Relaxed structures: amorphous SiO2/HfO2 with an oxide layer of 75% Zr and 25% Bi

Each slab has the added oxide between SiO2 below and HfO2 above. Learned potentials melted, quenched and relaxed it. DFT then relaxed only its middle, for up to 12 steps.

A slab (Bi2Hf24O111Si24Zr6), relaxed in r2SCAN:
167
Lattice="10.5 0 0 0 10.5 0 0 0 29" pbc="T T F"
O 7.251 0.693 5.149
O 4.544 0.043 5.233
O 0.292 7.362 5.18
O 1.915 9.595 5.305
O 9.718 9.804 5.265
O 3.735 7.748 5.374
O 5.562 2.706 5.623
O 0.119 4.393 5.598
Si 0.486 8.895 5.749
Si 5.759 1.071 5.786
Si 3.477 9.357 5.755
Si 8.717 0.44 5.881
O 9.642 1.796 5.879
O 4.323 5.068 5.879
Si 0.344 5.976 6.076
Si 3.5 6.407 6.336
Si 5.507 4.121 6.495
Si 10.071 3.192 6.592
O 6.832 5.11 6.626
O 1.92 6.02 6.554
O 9.479 6.137 7.006
O 5.866 0.78 7.382
O 8.721 3.647 7.357
O 0.529 8.757 7.384
O 3.595 9.379 7.383
O 8.28 10.356 7.352
Si 8.234 5.179 7.493
O 0.654 3.058 7.808
O 4.152 6.838 7.763
O 6.113 8.684 7.769
O 5.189 3.599 8.003
Si 6.819 10.139 8.036
Si 4.563 8.34 8.187
O 0.574 0.648 8.38
Si 0.458 9.596 8.756
O 7.829 5.827 8.923
Si 0.747 2.077 9.084
O 2.23 2.257 9.629
Si 5.135 3.701 9.6
O 6.918 10.366 9.627
O 4.32 8.687 9.742
O 9.713 9.118 9.669
O 1.73 9.181 9.685
O 3.936 4.717 9.92
O 4.801 2.215 10.194
O 10.149 2.124 10.303
O 6.527 4.136 10.334
Si 7.366 5.521 10.45
Si 3.062 9.277 10.586
Si 3.324 1.895 10.757
O 0.906 5.306 10.945
O 3.22 0.318 11.101
O 6.476 6.626 11.241
Si 7.133 10.272 11.212
O 8.761 5.357 11.275
Si 9.715 8.973 11.288
O 7.987 1.11 11.639
O 8.124 8.986 11.632
Si 9.589 1.422 11.667
Bi 2.885 5.081 11.666
Si 10.181 5.909 11.799
O 10.291 7.562 11.837
O 2.938 8.349 11.893
O 10.294 10.422 11.861
O 2.976 2.847 12.036
O 5.908 9.716 12.083
Zr 6.388 7.851 12.841
O 9.956 2.458 12.885
O 10.313 5.226 13.321
O 7.97 7.212 13.727
O 4.059 0.046 13.891
Si 9.802 3.735 13.906
O 4.505 6.902 13.892
Zr 3.01 8.614 13.889
O 2.672 4.887 14.113
Bi 2.456 1.476 14.202
O 8.277 3.867 14.416
O 1.494 10.046 14.399
O 1.532 7.424 14.684
Si 4.001 5.58 14.779
O 5.163 4.481 14.935
O 6.401 8.92 14.971
O 0.355 3.658 15.137
Hf 1.171 5.503 15.486
Zr 8.148 7.948 15.57
Hf 5.013 10.275 15.682
Zr 6.942 4.253 15.795
O 9.652 9.249 15.784
O 3.48 8.891 15.853
O 6.386 1.212 16.091
O 3.317 1.327 16.115
Zr 1.045 8.967 16.074
O 3.204 5.963 16.183
O 7.04 6.18 16.25
O 10.019 6.565 16.205
O 7.537 3.325 17.504
O 1.193 5.017 17.692
O 7.899 8.307 17.679
O 1.619 10.153 17.724
O 1.508 7.62 17.825
O 4.854 10.464 17.851
Hf 6.555 1.495 18.03
O 4.797 2.498 18.014
O 5.007 5.265 18.018
O 4.938 7.797 17.959
Hf 3.066 1.284 18.121
O 8.725 0.778 18.212
O 0.993 2.041 18.176
Hf 10.234 6.501 18.239
Hf 3.344 6.573 18.167
O 8.424 5.675 18.327
Hf 6.606 6.667 18.309
Si 10.11 1.41 18.828
Hf 1.28 3.877 19.422
O 10.066 8.194 19.41
Hf 1.496 9.114 19.44
Hf 8.302 9.34 19.373
Hf 4.814 3.89 19.477
Zr 8.149 4.034 19.469
Hf 4.918 9.204 19.466
O 2.982 2.819 19.57
O 9.829 2.804 19.654
O 3.183 8.033 19.702
O 6.632 0.114 19.761
O 6.592 2.804 19.788
O 3.038 5.322 19.799
O 6.693 8.099 19.831
O 3.133 0.08 19.87
O 10.386 0.196 19.904
O 10.328 5.337 19.942
O 6.551 5.368 19.974
O 1.388 4.209 21.577
O 4.888 4.207 21.575
O 8.385 4.209 21.578
O 1.389 9.46 21.574
O 4.886 9.456 21.575
O 8.385 9.459 21.572
O 1.388 1.486 21.77
O 4.887 1.483 21.77
O 8.386 1.485 21.769
O 1.386 6.734 21.768
O 4.887 6.731 21.769
O 8.386 6.734 21.769
Hf 3.136 0.369 22.061
Hf 6.636 0.368 22.06
Hf 10.137 0.371 22.056
Hf 3.135 5.618 22.058
Hf 6.635 5.618 22.06
Hf 10.136 5.62 22.061
Hf 1.388 2.954 23.16
Hf 4.888 2.953 23.158
Hf 8.387 2.954 23.16
Hf 1.388 8.204 23.157
Hf 4.887 8.202 23.159
Hf 8.387 8.204 23.156
O 3.137 4.245 23.531
O 6.634 4.245 23.532
O 10.136 4.248 23.533
O 3.136 9.495 23.532
O 6.637 9.495 23.531
O 10.136 9.497 23.526
O 3.137 1.804 23.587
O 6.637 1.804 23.586
O 10.137 1.806 23.584
O 3.136 7.054 23.583
O 6.637 7.054 23.585
O 10.137 7.057 23.584

A slab (Bi2Hf24O111Si24Zr6), relaxed in r2SCAN:
167
Lattice="10.5 0 0 0 10.5 0 0 0 29" pbc="T T F"
O 6.674 5.241 5.051
O 9.338 4.465 5.192
O 5.724 2.921 5.295
O 8.583 6.984 5.28
O 5.652 0.36 5.425
O 3.814 4.537 5.506
O 0.122 8.522 5.523
O 7.84 9.416 5.519
O 0.932 2.723 5.568
Si 5.435 4.437 5.75
Si 8.158 5.497 5.681
O 5.369 8.294 5.671
O 1.144 0.239 5.766
O 3.397 1.702 5.858
O 3.029 6.829 5.887
Si 9.041 8.372 5.937
Si 5.002 1.686 6.041
Si 0.051 3.935 6.146
Si 6.322 9.556 6.085
Si 1.845 1.586 6.268
O 1.177 5.092 6.368
O 2.973 9.179 6.412
Si 1.333 9.261 6.369
Si 2.759 5.348 6.469
Si 4.019 7.942 6.503
O 5.596 4.886 7.312
O 8.157 5.403 7.308
O 9.838 3.473 7.54
O 5.412 1.902 7.586
O 8.956 8.503 7.559
O 6.14 9.698 7.703
O 1.737 1.59 7.888
O 4.577 7.365 7.939
O 0.969 8.95 7.926
O 3.217 5.222 8.052
Si 8.679 4.283 8.358
Si 4.744 5.787 8.365
O 9.903 0.354 8.621
Si 9.995 9.21 8.571
O 7.448 3.324 8.817
Si 6.215 2.255 8.969
Si 0.693 1.297 9.094
Si 6.122 9.754 9.332
O 6.628 0.805 9.625
O 9.239 5.056 9.628
O 5.393 5.715 9.809
O 0.276 2.649 9.899
O 7.142 8.6 9.909
O 1.565 0.402 10.135
O 5.342 3.094 10.058
O 9.727 8.645 10.077
O 4.705 9.519 10.111
Si 5.656 4.495 10.845
Si 8.384 8.166 10.866
Si 8.707 5.062 11.155
Si 0.66 3.365 11.348
O 7.196 4.54 11.338
O 1.684 4.58 11.338
Si 2.267 0.84 11.524
O 3.59 1.74 11.53
O 8.609 6.669 11.451
O 3.708 7.452 11.59
Si 4.138 8.992 11.581
O 9.699 3.992 11.924
O 4.615 4.629 12.065
O 2.835 9.906 12.107
O 1.082 1.9 12.175
O 8.107 9.023 12.246
Zr 2.783 5.962 12.635
O 5.412 9.245 12.601
Bi 9.053 0.802 12.903
Zr 4.29 2.756 13.06
O 1.323 7.256 13.117
O 6.307 2.764 13.347
Si 6.838 9.181 13.345
O 2.596 3.842 13.61
O 7.284 0.12 13.977
O 10.293 10.205 14.17
O 3.695 6.287 14.404
O 6.897 8.076 14.501
O 9.15 2.069 14.644
Zr 0.682 8.309 14.606
O 4.015 1.796 14.754
Hf 7.391 2.994 14.893
Si 1.908 3.765 15.084
O 7.464 4.91 15.176
O 0.89 4.985 15.224
O 9.692 7.282 15.298
O 1.312 2.335 15.556
Hf 7.375 6.691 15.885
Hf 10.488 0.927 15.985
O 3.235 4.086 16.036
O 1.851 7.402 16.092
O 1.208 9.844 16.238
O 6.326 2.102 16.295
Hf 3.615 6.197 16.352
Zr 4.256 2.333 16.631
Bi 6.543 10.32 16.609
Zr 0.193 6.054 16.81
O 5.598 6.532 16.78
O 8.615 0.381 16.954
O 4.483 0.355 17.333
O 8.633 6.504 17.421
O 10.112 4.291 17.535
Hf 1.874 8.762 17.829
O 4.892 4.002 17.947
O 2.192 5.499 17.865
O 3.679 7.811 17.901
O 0.104 1.085 18.043
O 2.975 2.129 18.316
O 0.217 7.762 18.259
O 6.947 8.48 18.276
O 6.608 0.704 18.751
Hf 8.614 0.734 18.987
O 7.816 3.438 19.073
Hf 3.068 4.214 19.057
Hf 8.682 7.543 19.13
Hf 5.32 7.559 19.14
O 2.285 10.182 19.204
Zr 4.665 0.669 19.329
Hf 9.76 4.066 19.38
Hf 1.311 1.385 19.522
O 1.307 3.415 19.542
O 6.89 6.216 19.523
Hf 6.152 4.324 19.552
O 9.131 9.526 19.82
O 4.343 5.73 19.917
O 9.558 5.937 20.019
O 4.684 9.301 20.011
O 9.707 2.093 20.077
O 4.613 2.623 20.092
O 5.752 0.685 21.649
O 5.747 4.189 21.644
O 0.504 0.694 21.654
O 0.498 4.202 21.651
O 0.506 7.708 21.661
O 5.754 7.684 21.652
O 3.223 0.692 21.846
O 8.473 0.692 21.849
O 3.217 4.191 21.837
O 8.47 4.198 21.844
O 3.224 7.694 21.849
O 8.476 7.697 21.856
Hf 4.334 2.442 22.126
Hf 9.583 2.447 22.131
Hf 4.337 5.941 22.127
Hf 9.588 5.947 22.14
Hf 4.339 9.442 22.133
Hf 9.592 9.447 22.145
Hf 1.75 0.696 23.238
Hf 6.999 0.69 23.237
Hf 1.749 4.195 23.234
Hf 6.995 4.191 23.232
Hf 1.755 7.697 23.244
Hf 7.001 7.689 23.24
O 5.698 2.442 23.603
O 0.449 2.454 23.605
O 5.702 5.934 23.606
O 0.457 5.951 23.614
O 5.704 9.438 23.61
O 0.455 9.455 23.625
O 2.893 2.446 23.656
O 8.14 2.443 23.655
O 2.899 5.941 23.655
O 8.145 5.94 23.665
O 2.899 9.447 23.661
O 8.145 9.443 23.667

A slab (Bi2Hf24O111Si24Zr6), relaxed in r2SCAN:
167
Lattice="10.5 0 0 0 10.5 0 0 0 29" pbc="T T F"
O 9.456 5.36 5.224
O 6.75 5.894 5.245
O 4.896 7.964 5.219
O 4.37 0.25 5.52
O 0.571 7.324 5.52
O 1.628 4.806 5.606
O 2.514 9.02 5.621
O 4.18 5.397 5.678
Si 5.356 6.507 5.839
Si 4.083 9.208 5.944
O 6.089 2.103 5.986
O 3.513 2.834 5.965
Si 0.357 5.767 5.959
O 0.042 10.028 5.974
Si 8.049 5.33 6.05
Si 1.043 8.726 6.18
Si 4.574 1.642 6.338
Si 3.06 4.377 6.278
O 7.927 3.803 6.559
O 8.487 1.21 6.756
Si 7.349 2.369 6.967
Si 9.803 0.37 7.178
O 8.207 6.273 7.371
O 5.62 6.753 7.421
O 4.476 9.098 7.525
O 0.142 5.611 7.58
O 1.114 8.47 7.773
O 4.504 1.344 7.943
O 0.369 1.413 7.882
O 2.906 4.525 7.902
O 9.441 9.755 8.307
Si 4.758 7.742 8.359
O 6.78 2.412 8.503
Si 9.351 6.058 8.485
O 3.315 7.041 8.525
Si 0.017 8.71 8.93
Si 5.608 1.461 9.118
Si 2.991 5.581 9.123
O 9.731 7.388 9.37
Si 0.721 0.967 9.463
O 9.087 4.901 9.586
O 6.25 0.1 9.675
O 2.175 1.556 9.794
O 5.407 7.981 9.795
O 0.739 9.842 9.925
O 1.708 5.612 10.087
O 6.613 4.905 10.202
O 4.168 5.247 10.177
O 4.708 2.03 10.348
O 10.16 1.719 10.398
Si 8.055 4.51 10.749
Si 3.304 1.414 10.915
O 8.092 2.961 11.215
Si 5.379 5.257 11.185
Bi 5.528 9.448 11.243
O 3.473 10.355 11.408
Si 1.702 6.15 11.638
Si 9.233 1.871 11.687
O 1.938 7.753 11.658
O 8.565 0.391 12.03
O 5.843 6.574 12.072
O 3.077 2.449 12.165
O 8.206 5.432 12.158
O 0.283 5.636 12.168
O 5.285 4.096 12.303
O 7.772 8.204 12.584
O 2.837 5.578 12.664
O 1.218 0.743 12.788
Zr 1.717 9.379 12.8
Si 4.449 2.877 12.933
Si 7.267 6.648 12.882
O 10.241 8.956 12.905
O 9.877 2.661 12.965
Si 8.756 9.518 12.97
O 5.431 1.624 13.159
Zr 9.879 4.826 13.702
Hf 1.145 2.089 14.244
Bi 7.103 2.085 14.369
O 3.902 3.382 14.367
O 1.142 4.113 14.382
O 7.246 6.153 14.402
O 8.202 10.079 14.379
O 4.082 9.206 14.541
Zr 3.071 5.263 14.62
O 9.867 6.55 14.633
O 4.635 6.531 14.916
O 1.515 9.173 14.869
O 8.722 4.032 15.43
Si 4.737 8.047 15.439
O 2.683 1.413 15.457
O 10.331 1.751 15.608
Hf 0.356 7.76 15.705
O 6.279 0.878 15.802
O 6.022 3.513 15.787
O 1.918 6.408 15.811
O 6.251 8.382 16.068
Zr 7.082 5.2 16.26
Zr 2.879 10.029 16.28
Hf 7.625 9.951 16.293
Hf 4.249 2.569 16.426
O 9.356 8.828 16.537
O 3.067 4.223 16.584
O 3.942 8.204 16.892
Hf 9.433 2.886 16.999
O 4.216 0.654 17.315
O 8.426 1.058 17.506
Hf 1.702 5.353 17.642
O 0.386 7.005 17.638
O 5.485 5.6 17.704
O 7.757 6.691 17.715
O 0.446 3.841 17.773
O 1.522 10.023 17.76
O 8.033 4.111 17.868
Zr 5.693 7.863 18.221
Hf 9.273 7.886 18.428
O 7.398 9.235 18.351
O 4.385 2.867 18.468
O 2.854 5.683 19.184
O 4.78 9.278 19.176
Hf 4.478 0.728 19.314
Hf 4.651 4.667 19.318
Hf 8.101 0.379 19.407
Hf 0.841 0.296 19.461
Hf 7.691 5.343 19.462
O 9.754 9.492 19.55
O 9.791 1.551 19.78
O 2.598 1.216 19.907
O 6.336 1.228 19.861
O 9.368 6.547 19.888
O 6.192 6.763 19.894
O 6.334 4.069 20.062
O 0.947 0.168 21.548
O 4.457 0.168 21.55
O 0.947 5.418 21.549
O 7.948 0.166 21.553
O 4.454 5.419 21.551
O 7.948 5.415 21.552
O 0.947 2.691 21.741
O 4.449 2.693 21.743
O 7.947 2.691 21.749
O 0.949 7.942 21.741
O 4.452 7.943 21.744
O 7.95 7.941 21.746
Hf 2.699 1.579 22.032
Hf 6.198 1.575 22.038
Hf 9.697 1.576 22.035
Hf 2.7 6.828 22.032
Hf 6.2 6.826 22.036
Hf 9.698 6.827 22.034
Hf 0.948 4.162 23.13
Hf 4.449 4.162 23.133
Hf 7.948 4.162 23.136
Hf 0.951 9.412 23.131
Hf 4.453 9.412 23.133
Hf 7.951 9.411 23.135
O 2.7 0.205 23.501
O 6.199 0.202 23.511
O 9.699 0.204 23.508
O 2.698 5.455 23.502
O 6.198 5.452 23.509
O 9.697 5.454 23.507
O 2.697 3.014 23.556
O 6.196 3.012 23.563
O 9.699 3.014 23.56
O 2.7 8.264 23.558
O 6.2 8.261 23.562
O 9.702 8.264 23.558

A slab (Bi2Hf24O111Si24Zr6), relaxed in r2SCAN:
167
Lattice="10.5 0 0 0 10.5 0 0 0 29" pbc="T T F"
O 3.771 7.743 5.131
O 9.585 5.311 5.234
O 9.933 0.17 5.409
O 9.465 2.635 5.357
O 1.26 6.575 5.408
O 5.697 9.625 5.412
O 1.648 9.165 5.509
O 7.476 1.032 5.772
Si 2.315 7.725 5.827
O 9.752 8.157 5.788
O 6.062 6.858 5.902
Si 5.131 8.196 5.918
Si 10.224 6.617 5.973
Si 9.016 1.282 6.125
O 4.958 1.707 6.108
Si 0.182 9.459 6.125
Si 6.038 0.501 6.234
Si 9.757 3.975 6.163
O 5.662 4.224 6.476
O 0.708 3.971 6.88
Si 4.71 3.021 7.046
O 3.136 3.356 7.074
Si 5.891 5.716 7.076
O 8.655 4.036 7.351
O 2.402 7.455 7.437
O 9.818 6.382 7.544
O 4.741 8.423 7.489
O 9.345 1.273 7.746
O 0.458 9.829 7.701
O 6.136 0.165 7.794
Si 1.774 3.389 7.945
O 4.539 5.926 7.968
O 7.151 5.95 8.065
Si 8.667 5.42 8.185
Si 3.788 7.325 8.244
O 1.317 1.88 8.376
Si 0.189 0.711 8.535
O 5.104 2.772 8.591
O 1.736 4.283 9.284
Si 5.864 10.378 9.335
O 4.27 10.238 9.492
O 3.367 7.834 9.715
O 7.532 3.271 9.768
O 8.984 5.307 9.769
Si 6.043 2.728 9.897
O 6.591 9.015 9.892
O 0.105 0.222 10.078
O 6.201 1.16 10.299
Si 3.64 9.198 10.537
O 5.794 6.497 10.601
Si 8.506 4.118 10.774
Si 1.874 4.921 10.764
O 3.39 5.51 10.778
O 5.312 3.721 10.989
O 0.829 6.119 11.069
Si 6.127 8.018 11.113
O 9.768 3.251 11.236
O 2.484 10.075 11.192
Si 4.898 5.315 11.277
Si 0.876 10.169 11.411
O 4.749 8.755 11.668
O 0.579 8.643 11.794
O 1.852 3.878 12.036
O 7.675 4.521 12.103
O 7.177 7.899 12.287
Si 0.605 7.112 12.352
O 0.663 0.788 12.552
Zr 0.24 2.687 12.87
O 4.922 5.407 12.895
O 9.592 7.061 12.953
Bi 4.637 1.065 13.348
Si 8.396 8.121 13.33
O 6.624 1.736 13.402
O 8.692 9.701 13.353
Zr 6.439 3.833 13.528
O 1.702 6.629 13.464
O 4.359 3.105 13.865
Zr 2.942 4.625 13.895
O 9.243 2.669 14.218
O 1.351 3.358 14.536
Zr 8.482 0.708 14.675
O 7.91 7.593 14.782
O 6.728 4.933 15.06
O 3.462 8.197 15.052
O 4.55 0.725 15.39
O 3.199 5.415 15.612
O 0.207 5.634 15.579
O 10.038 0.28 15.691
Zr 1.819 7.282 15.695
Bi 5.345 7.696 15.704
O 6.958 10.345 15.741
O 0.061 8.182 15.905
O 6.764 2.383 16.064
Hf 9.178 6.83 16.103
Hf 0.134 3.711 16.187
Si 5.923 0.983 16.261
Hf 6.606 4.317 16.961
O 8.763 4.926 17.053
O 9.85 2.23 17.34
O 5.411 6.039 17.381
O 1.955 9.156 17.395
O 1.591 3.937 17.467
O 4.901 8.693 17.466
Zr 0.251 0.023 17.578
O 4.876 3.542 17.559
O 2.066 6.587 17.593
O 5.295 0.886 17.747
O 1.937 1.19 17.853
Hf 3.408 5.004 17.925
O 8.683 7.362 17.956
Hf 3.529 10.231 18.111
O 8.763 0.004 18.35
O 7.366 3.649 18.765
Hf 8.74 2.038 19.117
Hf 8.86 5.357 19.134
Hf 5.177 2.345 19.249
Hf 1.439 2.704 19.189
Hf 5.345 7.574 19.197
Hf 1.722 7.792 19.184
O 0.178 9.043 19.181
O 3.26 3.622 19.412
O 10.09 3.739 19.402
Hf 8.612 8.793 19.396
O 3.476 8.848 19.534
O 6.694 8.951 19.544
O 3.623 6.282 19.593
O 3.69 1.053 19.703
O 0.073 1.187 19.713
O 7.035 6.233 19.718
O 0.026 6.386 19.716
O 6.92 1.345 19.77
O 1.743 2.357 21.33
O 5.248 2.356 21.323
O 8.747 2.357 21.326
O 1.748 7.608 21.34
O 5.25 7.609 21.34
O 8.751 7.611 21.341
O 1.749 5.082 21.527
O 5.249 5.082 21.523
O 8.748 5.085 21.528
O 1.747 10.33 21.527
O 5.247 10.329 21.526
O 8.748 10.33 21.534
Hf 3.497 0.946 21.81
Hf 6.997 0.945 21.811
Hf 10.497 0.948 21.816
Hf 3.499 6.199 21.821
Hf 6.998 6.2 21.82
Hf 10.499 6.2 21.822
Hf 1.747 3.611 22.914
Hf 5.247 3.609 22.908
Hf 8.746 3.609 22.912
Hf 1.747 8.864 22.922
Hf 5.247 8.863 22.923
Hf 8.748 8.862 22.926
O 3.499 2.318 23.279
O 6.996 2.315 23.281
O 10.494 2.317 23.287
O 3.499 4.758 23.341
O 6.995 4.756 23.341
O 10.497 4.758 23.342
O 0 7.569 23.297
O 3.497 7.57 23.294
O 6.999 7.567 23.296
O 3.497 10.013 23.344
O 6.994 10.011 23.348
O 10.498 10.013 23.348

A slab (Bi2Hf24O111Si24Zr6), relaxed in r2SCAN:
167
Lattice="10.5 0 0 0 10.5 0 0 0 29" pbc="T T F"
O 0.125 0.099 5.04
O 0.422 7.996 5.097
O 2.744 9.601 5.246
O 8.546 9.056 5.343
O 8.246 1.367 5.464
Si 1.164 9.407 5.505
O 7.656 3.997 5.648
O 8.871 6.288 5.607
Si 9.131 0.048 5.746
Si 9.46 7.758 5.827
O 4.395 0.877 6.196
O 6.388 6.367 6.183
O 4.925 8.612 6.261
Si 7.702 5.45 6.383
Si 3.871 9.848 6.431
Si 7.792 2.586 6.454
O 3.899 6.18 6.904
Si 5.206 7.167 6.944
O 3.931 3.467 7.008
O 6.352 2.299 7.107
O 1.158 9.436 7.117
Si 4.771 2.083 7.239
O 9.299 10.493 7.376
O 9.624 7.905 7.463
O 8.867 2.793 7.665
Si 3.706 4.853 7.839
Si 10.282 9.322 7.923
O 7.91 5.144 7.988
O 3.472 9.816 8.019
O 2.251 5.004 8.538
O 5.641 7.363 8.509
O 4.45 1.598 8.753
Si 8.786 3.986 8.776
O 10.246 4.625 9.015
O 4.741 5.054 9.142
Si 3.939 0.178 9.276
O 1.304 2.618 9.548
O 10.324 9.234 9.483
Si 1.217 4.29 9.575
Si 5.102 6.525 9.799
O 2.676 0.438 10.208
O 8.243 3.537 10.235
O 5.039 9.955 10.193
O 3.751 7.114 10.548
Si 1.554 1.472 10.657
O 1.517 4.852 11.039
O 6.234 6.538 10.977
Si 0.221 9.358 11.011
O 0.399 0.462 11.184
O 1.474 8.38 11.236
Si 2.872 7.803 11.76
Si 4.995 9.888 11.813
Si 8.406 3.398 11.863
O 1.973 2.251 12.02
O 9.531 8.858 11.958
O 6.223 8.927 12.209
O 7.123 2.499 12.306
O 9.814 2.652 12.266
O 3.662 9.114 12.323
O 5.04 0.872 12.435
Si 6.31 7.318 12.419
Bi 3.03 4.59 12.548
O 8.427 4.766 12.683
O 2.659 6.755 12.999
Si 0.711 2.498 13.064
O 7.785 7.285 13.165
Si 5.964 1.946 13.277
O 5.279 6.673 13.444
Si 8.943 8.468 13.39
O 1.265 3.903 13.711
O 5.002 3.013 14.003
O 0.774 1.295 14.108
O 8.384 9.778 14.092
O 9.909 7.577 14.328
O 6.573 1.038 14.457
Zr 8.44 5.592 14.528
O 3.372 4.85 14.892
Zr 3.934 6.996 15.011
Si 7.821 0.333 15.196
O 7.123 4.36 15.255
O 4.341 8.923 15.303
O 10.14 5.16 15.429
O 8.947 1.404 15.635
Zr 1.481 4.587 15.739
Bi 4.075 0.365 15.774
Zr 5.307 4.104 15.873
Zr 0.378 0.866 16.01
O 5.141 6.149 16.204
O 10.089 9.527 16.25
O 1.901 6.579 16.302
O 8.24 6.711 16.348
O 1.704 2.666 16.392
Zr 10.136 7.614 16.391
O 7.116 10.069 16.433
O 2.152 10.182 16.39
O 5.861 2.409 16.957
O 0.927 4.638 18.02
O 6.148 4.69 18.041
O 0.719 1.068 18.14
O 3.422 4.512 18.083
O 0.907 8.046 18.146
O 3.406 1.081 18.183
O 8.654 4.497 18.167
O 6.289 8.028 18.219
O 8.878 8.104 18.199
O 8.348 1.114 18.347
Hf 7.313 2.92 18.287
Hf 7.405 6.317 18.286
O 3.415 8.124 18.269
Hf 7.505 9.67 18.316
Hf 2.036 2.832 18.447
Hf 2.159 6.354 18.456
Hf 2.096 9.804 18.47
O 5.871 10.096 19.483
Hf 4.778 4.616 19.645
Hf 9.858 1.106 19.733
O 5.893 2.758 19.741
Hf 9.972 4.581 19.684
Hf 4.841 8.088 19.661
Hf 4.64 1.144 19.779
Hf 10.084 8.082 19.806
O 0.607 2.85 19.88
O 0.685 6.303 19.917
O 5.892 6.305 19.907
O 0.648 9.852 19.934
O 3.336 2.857 20.146
O 3.4 6.292 20.111
O 8.611 6.336 20.081
O 8.604 2.873 20.183
O 8.621 9.787 20.173
O 3.378 9.876 20.169
O 4.499 1.088 21.82
O 9.751 1.089 21.831
O 4.499 4.595 21.825
O 9.75 4.592 21.832
O 4.498 8.088 21.822
O 9.752 8.086 21.831
O 1.972 1.088 22.018
O 7.224 1.089 22.021
O 1.97 4.592 22.012
O 7.225 4.59 22.022
O 1.969 8.086 22.018
O 7.223 8.09 22.024
Hf 3.088 2.841 22.299
Hf 8.341 2.839 22.312
Hf 3.09 6.339 22.304
Hf 8.341 6.341 22.316
Hf 3.087 9.837 22.302
Hf 8.339 9.84 22.314
Hf 0.506 1.088 23.413
Hf 5.749 1.088 23.406
Hf 0.507 4.588 23.413
Hf 5.753 4.59 23.409
Hf 0.504 8.087 23.416
Hf 5.749 8.089 23.41
O 1.654 2.841 23.829
O 4.456 2.84 23.774
O 6.898 2.839 23.833
O 9.711 2.839 23.786
O 1.653 6.334 23.836
O 4.455 6.348 23.783
O 6.897 6.338 23.837
O 9.709 6.345 23.792
O 1.654 9.836 23.835
O 4.456 9.841 23.775
O 6.898 9.84 23.837
O 9.712 9.841 23.785
